Relaxed point defects in ScHf2N2 (Immm)

Each is one defect in a periodic cell, named by the atoms that it adds and removes. Nearby atoms may have rearranged, and its site needn't be the most stable one. Unless it was free, the lattice is the bulk crystal's, which may come from another functional.

Co in place of one Sc atom (CoHf20N20Sc9, net moment 2.3 μB), relaxed in r2SCAN:
50
Lattice="-3.2463 8.8859 0 -4.8695 -6.6644 -4.8682 -8.1159 -2.2215 4.8682" pbc="T T T"
Hf -6.487 -4.463 -3.152
N -6.493 -2.23 -3.244
Hf -9.737 0.011 -3.16
Hf -6.487 0.013 -3.163
N -9.745 2.214 -3.226
N -6.474 2.218 -3.222
Hf -6.484 4.434 -3.149
Hf -11.352 -2.216 -1.75
Hf -8.107 -2.22 -1.761
Hf -4.87 -2.228 -1.765
Hf -8.112 2.217 -1.795
Hf -8.128 -6.665 -1.725
N -4.865 -4.463 -1.663
N -8.11 0.012 -1.661
Hf -4.848 2.217 -1.73
N -11.362 -4.439 -1.623
N -8.104 -4.442 -1.616
N -11.348 0.003 -1.629
N -4.873 -0.002 -1.632
N -4.874 4.429 -1.622
Co -12.982 -8.58 -0.001
Sc -12.98 -4.423 0.003
Sc -9.732 -4.446 0.011
Sc -12.958 0.005 0
Sc -9.74 0 -0.001
Sc -6.481 -0.005 -0.004
Sc -3.263 -0.005 0.002
Sc -9.734 4.441 0.006
Sc -6.488 4.439 -0.003
Sc -3.243 4.413 0.001
N -11.348 -4.44 1.631
N -11.35 -0.005 1.629
N -4.872 -0.011 1.626
N -8.118 4.436 1.628
N -4.861 4.43 1.63
Hf -11.374 -2.223 1.732
N -8.112 -0.014 1.658
N -11.357 4.46 1.675
Hf -8.095 6.661 1.729
Hf -8.109 -2.22 1.8
Hf -11.354 2.222 1.768
Hf -8.114 2.215 1.765
Hf -4.866 2.207 1.756
Hf -9.738 -4.439 3.159
N -9.749 -2.233 3.222
Hf -9.735 -0.018 3.157
Hf -6.484 -0.015 3.157
N -9.726 2.217 3.249
Hf -9.736 4.457 3.164
N -9.722 6.656 3.23

Co in place of one Hf atom (CoHf19N20Sc10, net moment 1.7 μB), relaxed in r2SCAN:
50
Lattice="-3.2463 8.8859 0 -4.8695 -6.6644 -4.8682 -8.1159 -2.2215 4.8682" pbc="T T T"
Sc -8.11 2.222 -4.844
N -6.532 -6.661 -3.249
N -6.489 -2.217 -3.233
N -6.444 2.226 -3.248
Hf -6.449 -4.48 -3.099
Hf -9.701 0.038 -3.105
Hf -6.524 0.043 -3.099
Hf -6.526 4.409 -3.102
Hf -8.095 -6.662 -1.756
Hf -11.36 -2.219 -1.758
Hf -4.878 2.228 -1.757
Hf -8.113 -2.251 -1.747
Hf -4.865 -2.188 -1.748
N -8.081 -4.465 -1.631
N -11.361 -4.444 -1.625
N -4.862 -4.392 -1.635
N -11.323 0.013 -1.636
N -8.115 -0.046 -1.637
N -4.899 0.027 -1.634
Co -8.118 2.224 -1.56
N -4.895 4.435 -1.636
Sc -12.988 -4.429 -0.001
Sc -9.738 -4.442 0.003
Sc -12.95 -0.003 -0.03
Sc -9.714 0.02 0.002
Sc -6.509 0.025 0.004
Sc -3.27 0.003 -0.03
Sc -9.711 4.422 0.006
Sc -6.499 4.433 0.003
Sc -3.241 4.441 0.009
N -11.369 -4.456 1.622
N -11.363 0.004 1.616
N -8.111 0.004 1.611
N -4.857 0.006 1.62
N -11.357 4.443 1.621
N -8.104 4.442 1.595
N -4.856 4.462 1.619
Hf -11.343 -2.218 1.736
Hf -8.111 -2.231 1.747
Hf -11.345 2.226 1.748
Hf -8.107 2.226 1.717
Hf -4.877 2.227 1.743
Hf -8.121 6.674 1.746
Hf -9.738 -4.438 3.116
Hf -9.735 -0.001 3.121
Hf -6.488 0 3.121
Hf -9.726 4.449 3.124
N -9.734 2.222 3.243
N -9.734 -2.216 3.265
N -9.73 6.669 3.263

Co in place of one N atom (CoHf20N19Sc10), relaxed in r2SCAN:
50
Lattice="-3.2463 8.8859 0 -4.8695 -6.6644 -4.8682 -8.1159 -2.2215 4.8682" pbc="T T T"
Co -6.496 2.223 -3.412
N -6.555 -6.674 -3.247
N -6.499 -2.274 -3.224
Hf -6.482 -4.467 -3.123
Hf -3.248 -4.336 -3.103
Hf -6.498 -0.105 -3.102
Hf -9.72 0.002 -3.147
Hf -8.125 -6.665 -1.75
Hf -11.356 -2.219 -1.749
Hf -8.127 -2.244 -1.742
Hf -4.873 -2.226 -1.725
N -11.328 -0.008 -1.668
Hf -8.171 2.216 -1.672
Hf -4.816 2.229 -1.679
N -8.126 -4.456 -1.62
N -11.364 -4.445 -1.637
N -8.133 -0.027 -1.597
N -4.857 -0.01 -1.596
N -8.136 4.449 -1.59
N -4.844 4.47 -1.609
Sc -12.838 0 -0.086
Sc -0.145 -0.006 -0.086
Sc -12.989 -4.441 0.013
Sc -9.735 -4.409 0.006
Sc -6.5 -4.425 0.017
Sc -9.723 -0.014 0.003
Sc -6.496 -0.026 0.014
Sc -3.262 -0.01 0.005
Sc -3.241 4.425 0.011
Sc -6.489 4.463 0.007
N -11.359 -4.389 1.638
N -11.3 0.012 1.62
N -8.101 0.008 1.633
N -4.885 0.003 1.634
N -11.346 4.446 1.628
N -8.122 4.435 1.637
N -4.871 4.432 1.618
Hf -11.384 -2.197 1.725
Hf -8.116 -2.22 1.729
Hf -11.362 2.224 1.743
Hf -8.113 6.663 1.727
Hf -8.112 2.225 1.763
Hf -4.877 2.215 1.755
Hf -9.731 -4.428 3.121
Hf -9.729 0.008 3.12
N -9.776 -2.208 3.207
N -6.491 -2.222 3.177
Hf -6.493 -0.029 3.194
N -9.729 2.231 3.237
Hf -9.738 4.469 3.183
